Relaxed structures from a DFT study of CH3C(CH2)CH3 adsorbed on Si-terminated TaSi2(10-12)

They can include metastable forms and reference structures, such as a clean host or a free molecule. Learned potentials proposed many of the starting structures, and made any amorphous part.

A slab (C4H8Si60Ta27), relaxed in rev-vdW-DF2 with the first 45 atoms held:
99
Lattice="14.3049 0 0 -4.6427 10.6756 0 0 0 25" pbc="T T F"
Si 10.787 1.638 6
Si 6.519 2.264 6.038
Si -0.298 5.197 6
Si 9.74 5.822 6.038
Si 2.923 8.755 6
Si -1.344 9.381 6.038
Si 13.721 0.529 6.488
Si 2.636 4.087 6.488
Si 5.857 7.646 6.488
Ta 8.317 0.564 6.88
Si 4.068 1.101 6.86
Ta 11.538 4.123 6.88
Si 7.289 4.66 6.86
Ta 0.454 7.681 6.88
Si 10.509 8.218 6.86
Ta 0.257 3.004 7.31
Ta 3.478 6.563 7.31
Ta 6.698 10.121 7.31
Ta 1.67 0.107 7.74
Ta 4.891 3.665 7.74
Ta 8.112 7.224 7.74
Si 9.069 3.049 7.759
Si -2.015 6.607 7.759
Si 1.205 10.166 7.759
Si 12.182 1.921 8.132
Si 1.098 5.48 8.132
Si 4.319 9.038 8.132
Si 6.761 2.045 8.581
Si 2.493 2.671 8.62
Si 9.981 5.604 8.581
Si 5.714 6.229 8.62
Si -1.103 9.162 8.581
Si 8.935 9.788 8.62
Si 9.695 0.936 9.069
Si -1.389 4.494 9.069
Si 1.831 8.053 9.069
Si 0.042 1.508 9.442
Si 3.263 5.067 9.442
Si 6.483 8.625 9.442
Ta 4.291 0.971 9.461
Ta 7.512 4.53 9.461
Ta 10.733 8.088 9.461
Ta 10.536 3.411 9.891
Ta -0.548 6.97 9.891
Ta 2.672 10.528 9.891
Ta 11.947 0.514 10.299
Si 5.057 3.453 10.309
Ta 0.872 4.075 10.303
Si 8.267 7.002 10.309
Ta 4.087 7.622 10.29
Si -2.828 10.557 10.299
Si 8.185 2.327 10.688
Si 11.402 5.887 10.694
Si 0.317 9.439 10.688
Si 12.777 3.089 11.172
Si 1.689 6.639 11.173
Si 9.138 9.574 11.242
Si 4.92 10.192 11.17
Si 2.691 2.462 11.28
Si 5.927 6.02 11.258
Si 8.876 4.928 11.716
Si -2.219 8.481 11.71
Si 5.641 1.353 11.775
Ta 0.279 1.412 12.017
Ta 3.503 4.986 12.016
Ta 6.733 8.521 12.025
Si 10.415 1.921 12.2
Si -0.689 5.482 12.22
Si 2.55 9.047 12.227
Ta 3.305 0.216 12.347
Ta 6.561 3.789 12.377
Ta 9.767 7.35 12.377
Ta 7.947 0.921 12.81
Ta 11.139 4.479 12.836
Ta 0.051 8.038 12.818
Si 12.214 0.263 12.942
Si 1.113 3.83 12.947
Si 4.336 7.384 12.93
Si 4.201 2.758 13.228
Si 7.369 6.226 13.245
Si -3.754 9.789 13.237
Si 12.737 2.626 13.572
Si 8.885 3.299 13.602
Si 1.681 6.219 13.582
Si -2.206 6.883 13.623
Si 4.898 9.749 13.573
Si 0.963 10.439 13.687
H 2.912 0.794 14.4
C 3.735 1.541 14.673
C 4.91 0.737 15.282
H 3.175 2.119 15.441
H 6.276 2.455 15.365
H -0.997 9.681 15.784
C 5.891 1.651 16.011
C -0.279 10.365 16.262
H 6.755 1.084 16.393
H 0.536 9.756 16.686
H 5.389 2.127 16.874
H 3.853 0.198 17.1

A slab (C4H8Si60Ta27), relaxed in rev-vdW-DF2 with the first 45 atoms held:
99
Lattice="14.3049 0 0 -4.6427 10.6756 0 0 0 25" pbc="T T F"
Si 10.787 1.638 6
Si 6.519 2.264 6.038
Si -0.298 5.197 6
Si 9.74 5.822 6.038
Si 2.923 8.755 6
Si -1.344 9.381 6.038
Si 13.721 0.529 6.488
Si 2.636 4.087 6.488
Si 5.857 7.646 6.488
Ta 8.317 0.564 6.88
Si 4.068 1.101 6.86
Ta 11.538 4.123 6.88
Si 7.289 4.66 6.86
Ta 0.454 7.681 6.88
Si 10.509 8.218 6.86
Ta 0.257 3.004 7.31
Ta 3.478 6.563 7.31
Ta 6.698 10.121 7.31
Ta 1.67 0.107 7.74
Ta 4.891 3.665 7.74
Ta 8.112 7.224 7.74
Si 9.069 3.049 7.759
Si -2.015 6.607 7.759
Si 1.205 10.166 7.759
Si 12.182 1.921 8.132
Si 1.098 5.48 8.132
Si 4.319 9.038 8.132
Si 6.761 2.045 8.581
Si 2.493 2.671 8.62
Si 9.981 5.604 8.581
Si 5.714 6.229 8.62
Si -1.103 9.162 8.581
Si 8.935 9.788 8.62
Si 9.695 0.936 9.069
Si -1.389 4.494 9.069
Si 1.831 8.053 9.069
Si 0.042 1.508 9.442
Si 3.263 5.067 9.442
Si 6.483 8.625 9.442
Ta 4.291 0.971 9.461
Ta 7.512 4.53 9.461
Ta 10.733 8.088 9.461
Ta 10.536 3.411 9.891
Ta -0.548 6.97 9.891
Ta 2.672 10.528 9.891
Ta 11.95 0.526 10.34
Si 5.042 3.443 10.311
Ta 0.862 4.073 10.304
Si 8.278 7.004 10.313
Ta 4.081 7.633 10.296
Si -2.81 10.569 10.314
Si 8.175 2.332 10.699
Si 11.398 5.888 10.697
Si 0.322 9.436 10.695
Si 12.769 3.077 11.181
Si 5.915 6.018 11.24
Si 1.692 6.643 11.168
Si 4.925 10.208 11.166
Si 2.709 2.465 11.253
Si 9.118 9.592 11.309
Si 5.655 1.377 11.715
Si 8.867 4.928 11.721
Si -2.224 8.467 11.751
Ta 0.288 1.424 12
Ta 3.512 4.975 12.019
Ta 6.715 8.534 11.991
Si 10.347 1.939 12.151
Si -0.671 5.46 12.203
Si 2.533 9.044 12.205
Ta 3.347 0.23 12.379
Ta 6.536 3.799 12.383
Ta 9.76 7.343 12.39
Ta 7.914 0.916 12.839
Ta 11.129 4.443 12.815
Ta 0.045 8.032 12.843
Si 4.344 7.446 12.932
Si 1.136 3.807 12.957
Si 4.139 2.671 13.25
Si 7.35 6.24 13.224
Si -3.636 9.892 13.21
Si 7.774 10.633 13.393
Si 12.537 2.383 13.51
Si 8.859 3.307 13.62
Si 1.686 6.201 13.567
Si -2.172 6.783 13.602
Si 5.044 9.878 13.562
Si 1.011 10.432 13.611
H 9.349 8.031 14.508
C 9.766 9.068 14.703
C 8.586 9.978 15.105
H 0.223 1.06 15.378
H 7.138 8.35 15.377
H -3.826 8.903 15.532
C 13.765 0.481 15.923
C 7.55 9.21 15.927
H 12.955 1.169 16.212
H 6.711 9.863 16.223
H 14.233 0.106 16.85
H 8.014 8.824 16.852

A slab (C4H8Si60Ta27), relaxed in rev-vdW-DF2 with the first 45 atoms held:
99
Lattice="14.3049 0 0 -4.6427 10.6756 0 0 0 25" pbc="T T F"
Si 10.787 1.638 6
Si 6.519 2.264 6.038
Si -0.298 5.197 6
Si 9.74 5.822 6.038
Si 2.923 8.755 6
Si -1.344 9.381 6.038
Si 13.721 0.529 6.488
Si 2.636 4.087 6.488
Si 5.857 7.646 6.488
Ta 8.317 0.564 6.88
Si 4.068 1.101 6.86
Ta 11.538 4.123 6.88
Si 7.289 4.66 6.86
Ta 0.454 7.681 6.88
Si 10.509 8.218 6.86
Ta 0.257 3.004 7.31
Ta 3.478 6.563 7.31
Ta 6.698 10.121 7.31
Ta 1.67 0.107 7.74
Ta 4.891 3.665 7.74
Ta 8.112 7.224 7.74
Si 9.069 3.049 7.759
Si -2.015 6.607 7.759
Si 1.205 10.166 7.759
Si 12.182 1.921 8.132
Si 1.098 5.48 8.132
Si 4.319 9.038 8.132
Si 6.761 2.045 8.581
Si 2.493 2.671 8.62
Si 9.981 5.604 8.581
Si 5.714 6.229 8.62
Si -1.103 9.162 8.581
Si 8.935 9.788 8.62
Si 9.695 0.936 9.069
Si -1.389 4.494 9.069
Si 1.831 8.053 9.069
Si 0.042 1.508 9.442
Si 3.263 5.067 9.442
Si 6.483 8.625 9.442
Ta 4.291 0.971 9.461
Ta 7.512 4.53 9.461
Ta 10.733 8.088 9.461
Ta 10.536 3.411 9.891
Ta -0.548 6.97 9.891
Ta 2.672 10.528 9.891
Ta 11.942 0.515 10.3
Si 5.05 3.469 10.299
Ta 0.867 4.072 10.303
Si 8.271 7.011 10.307
Ta 4.085 7.63 10.299
Si -2.838 10.555 10.283
Si 8.186 2.319 10.693
Si 11.402 5.885 10.695
Si 0.323 9.428 10.687
Si 12.779 3.073 11.166
Si 1.696 6.619 11.17
Si 4.904 10.2 11.167
Si 2.694 2.483 11.316
Si 5.926 6.044 11.252
Si 9.133 9.579 11.264
Si 5.66 1.367 11.697
Si 8.895 4.938 11.688
Si -2.221 8.468 11.708
Ta 0.298 1.407 12.021
Ta 3.534 4.973 12.026
Ta 6.72 8.537 12.026
Si 10.379 1.925 12.188
Si -0.691 5.474 12.216
Si 2.524 9.066 12.244
Ta 3.285 0.219 12.299
Ta 6.577 3.819 12.32
Ta 9.765 7.351 12.379
Ta 11.135 4.465 12.831
Ta 0.044 8.003 12.813
Si 12.194 0.278 12.941
Ta 7.908 0.945 12.856
Si 1.115 3.825 12.96
Si 4.335 7.385 12.952
Si 7.395 6.233 13.219
Si -3.702 9.787 13.227
Si 4.332 2.699 13.299
Si 12.774 2.643 13.574
Si 8.869 3.36 13.613
Si 1.694 6.206 13.578
Si -2.217 6.874 13.625
Si 4.898 9.779 13.563
Si 0.858 10.391 13.567
H 6.928 1.497 14.888
C 5.935 0.963 14.98
C 4.814 2.049 15.12
H 3.212 0.54 15.281
H 6.217 3.699 15.51
C 3.591 1.43 15.812
H 6.046 0.396 15.924
H 2.762 2.153 15.879
C 5.328 3.226 15.958
H 4.557 4.007 16.062
H 3.853 1.119 16.839
H 5.599 2.878 16.971

A slab (C4H8Si60Ta27), relaxed in rev-vdW-DF2 with the first 45 atoms held:
99
Lattice="14.3049 0 0 -4.6427 10.6756 0 0 0 25" pbc="T T F"
Si 10.787 1.638 6
Si 6.519 2.264 6.038
Si -0.298 5.197 6
Si 9.74 5.822 6.038
Si 2.923 8.755 6
Si -1.344 9.381 6.038
Si 13.721 0.529 6.488
Si 2.636 4.087 6.488
Si 5.857 7.646 6.488
Ta 8.317 0.564 6.88
Si 4.068 1.101 6.86
Ta 11.538 4.123 6.88
Si 7.289 4.66 6.86
Ta 0.454 7.681 6.88
Si 10.509 8.218 6.86
Ta 0.257 3.004 7.31
Ta 3.478 6.563 7.31
Ta 6.698 10.121 7.31
Ta 1.67 0.107 7.74
Ta 4.891 3.665 7.74
Ta 8.112 7.224 7.74
Si 9.069 3.049 7.759
Si -2.015 6.607 7.759
Si 1.205 10.166 7.759
Si 12.182 1.921 8.132
Si 1.098 5.48 8.132
Si 4.319 9.038 8.132
Si 6.761 2.045 8.581
Si 2.493 2.671 8.62
Si 9.981 5.604 8.581
Si 5.714 6.229 8.62
Si -1.103 9.162 8.581
Si 8.935 9.788 8.62
Si 9.695 0.936 9.069
Si -1.389 4.494 9.069
Si 1.831 8.053 9.069
Si 0.042 1.508 9.442
Si 3.263 5.067 9.442
Si 6.483 8.625 9.442
Ta 4.291 0.971 9.461
Ta 7.512 4.53 9.461
Ta 10.733 8.088 9.461
Ta 10.536 3.411 9.891
Ta -0.548 6.97 9.891
Ta 2.672 10.528 9.891
Ta 11.959 0.51 10.301
Si 5.051 3.445 10.309
Ta 0.865 4.067 10.287
Si 8.264 6.999 10.301
Ta 4.083 7.632 10.3
Si -2.809 10.573 10.307
Si 8.181 2.323 10.691
Si 11.398 5.878 10.683
Si 0.318 9.434 10.692
Si 2.711 2.47 11.247
Si 12.771 3.075 11.157
Si 5.918 6.014 11.245
Si 1.698 6.644 11.18
Si 4.915 10.201 11.172
Si 9.136 9.566 11.345
Si 5.663 1.371 11.707
Si 8.868 4.909 11.707
Si -2.248 8.48 11.773
Ta 0.292 1.441 12.004
Ta 3.512 4.969 12.028
Ta 6.723 8.526 12.026
Si 10.385 1.918 12.202
Si -0.653 5.461 12.18
Si 2.545 9.036 12.207
Ta 3.353 0.244 12.354
Ta 6.557 3.786 12.38
Ta 9.771 7.285 12.383
Ta 7.916 0.921 12.838
Ta 11.144 4.478 12.813
Ta 0.048 8.032 12.839
Si 12.182 0.305 12.933
Si 1.138 3.828 12.923
Si 4.349 7.384 12.945
Si 4.155 2.668 13.24
Si 7.328 6.219 13.239
Si -3.633 9.968 13.274
Si 12.817 2.699 13.571
Si 8.892 3.321 13.628
Si 1.665 6.198 13.584
Si 4.887 9.754 13.578
Si 1.014 10.416 13.599
Si -2.272 6.884 13.685
H 9.551 7.37 14.515
C 10.606 7.711 14.813
C -3.755 9.223 15.071
H 8.356 9.239 15.235
H -1.602 9.414 15.481
H 10.704 7.118 15.746
C 9.243 9.594 15.783
H 13.793 0.009 15.908
C -2.57 9.694 15.921
H 2.062 0.112 16.052
H 9.226 9.137 16.789
H -2.632 9.232 16.924

A slab (C4H8Si60Ta27), relaxed in rev-vdW-DF2 with the first 45 atoms held:
99
Lattice="14.3049 0 0 -4.6427 10.6756 0 0 0 25" pbc="T T F"
Si 10.787 1.638 6
Si 6.519 2.264 6.038
Si -0.298 5.197 6
Si 9.74 5.822 6.038
Si 2.923 8.755 6
Si -1.344 9.381 6.038
Si 13.721 0.529 6.488
Si 2.636 4.087 6.488
Si 5.857 7.646 6.488
Ta 8.317 0.564 6.88
Si 4.068 1.101 6.86
Ta 11.538 4.123 6.88
Si 7.289 4.66 6.86
Ta 0.454 7.681 6.88
Si 10.509 8.218 6.86
Ta 0.257 3.004 7.31
Ta 3.478 6.563 7.31
Ta 6.698 10.121 7.31
Ta 1.67 0.107 7.74
Ta 4.891 3.665 7.74
Ta 8.112 7.224 7.74
Si 9.069 3.049 7.759
Si -2.015 6.607 7.759
Si 1.205 10.166 7.759
Si 12.182 1.921 8.132
Si 1.098 5.48 8.132
Si 4.319 9.038 8.132
Si 6.761 2.045 8.581
Si 2.493 2.671 8.62
Si 9.981 5.604 8.581
Si 5.714 6.229 8.62
Si -1.103 9.162 8.581
Si 8.935 9.788 8.62
Si 9.695 0.936 9.069
Si -1.389 4.494 9.069
Si 1.831 8.053 9.069
Si 0.042 1.508 9.442
Si 3.263 5.067 9.442
Si 6.483 8.625 9.442
Ta 4.291 0.971 9.461
Ta 7.512 4.53 9.461
Ta 10.733 8.088 9.461
Ta 10.536 3.411 9.891
Ta -0.548 6.97 9.891
Ta 2.672 10.528 9.891
Ta 11.95 0.53 10.313
Si 5.042 3.439 10.311
Ta 0.862 4.07 10.3
Si 8.26 6.998 10.312
Ta 4.085 7.632 10.299
Si -2.821 10.567 10.311
Si 8.176 2.328 10.697
Si 11.393 5.889 10.705
Si 0.318 9.444 10.696
Si 12.791 3.136 11.222
Si 1.693 6.643 11.172
Si 9.157 9.565 11.228
Si 4.916 10.206 11.179
Si 2.703 2.46 11.259
Si 5.913 6.01 11.258
Si 5.648 1.361 11.713
Si 8.876 4.916 11.713
Si -2.204 8.491 11.682
Ta 0.288 1.4 12.006
Ta 3.501 4.966 12.025
Ta 6.719 8.509 12.021
Si -0.691 5.5 12.187
Si 2.541 9.046 12.206
Si 10.428 1.924 12.26
Ta 3.323 0.235 12.386
Ta 6.541 3.786 12.378
Ta 9.766 7.35 12.38
Ta 7.913 0.916 12.839
Ta 0.05 8.042 12.845
Si 12.266 0.138 12.916
Si 1.111 3.821 12.934
Ta 11.152 4.509 12.921
Si 4.341 7.371 12.942
Si 4.148 2.666 13.243
Si 7.382 6.217 13.232
Si -3.704 9.778 13.232
Si 12.687 2.389 13.621
Si 8.83 3.323 13.606
Si 1.685 6.212 13.572
Si -2.23 6.948 13.592
Si 4.867 9.736 13.576
Si 1.001 10.434 13.619
C 12.08 4.224 15.071
H -1.392 4.93 15.222
H 10.534 1.965 15.545
C 12.568 2.798 15.459
H 11.236 4.551 15.707
H 0.343 3.37 15.812
C 11.47 1.972 16.127
H 11.784 0.926 16.274
C -0.458 2.78 16.284
H -0.083 1.752 16.422
H 11.242 2.404 17.118
H -0.649 3.212 17.283
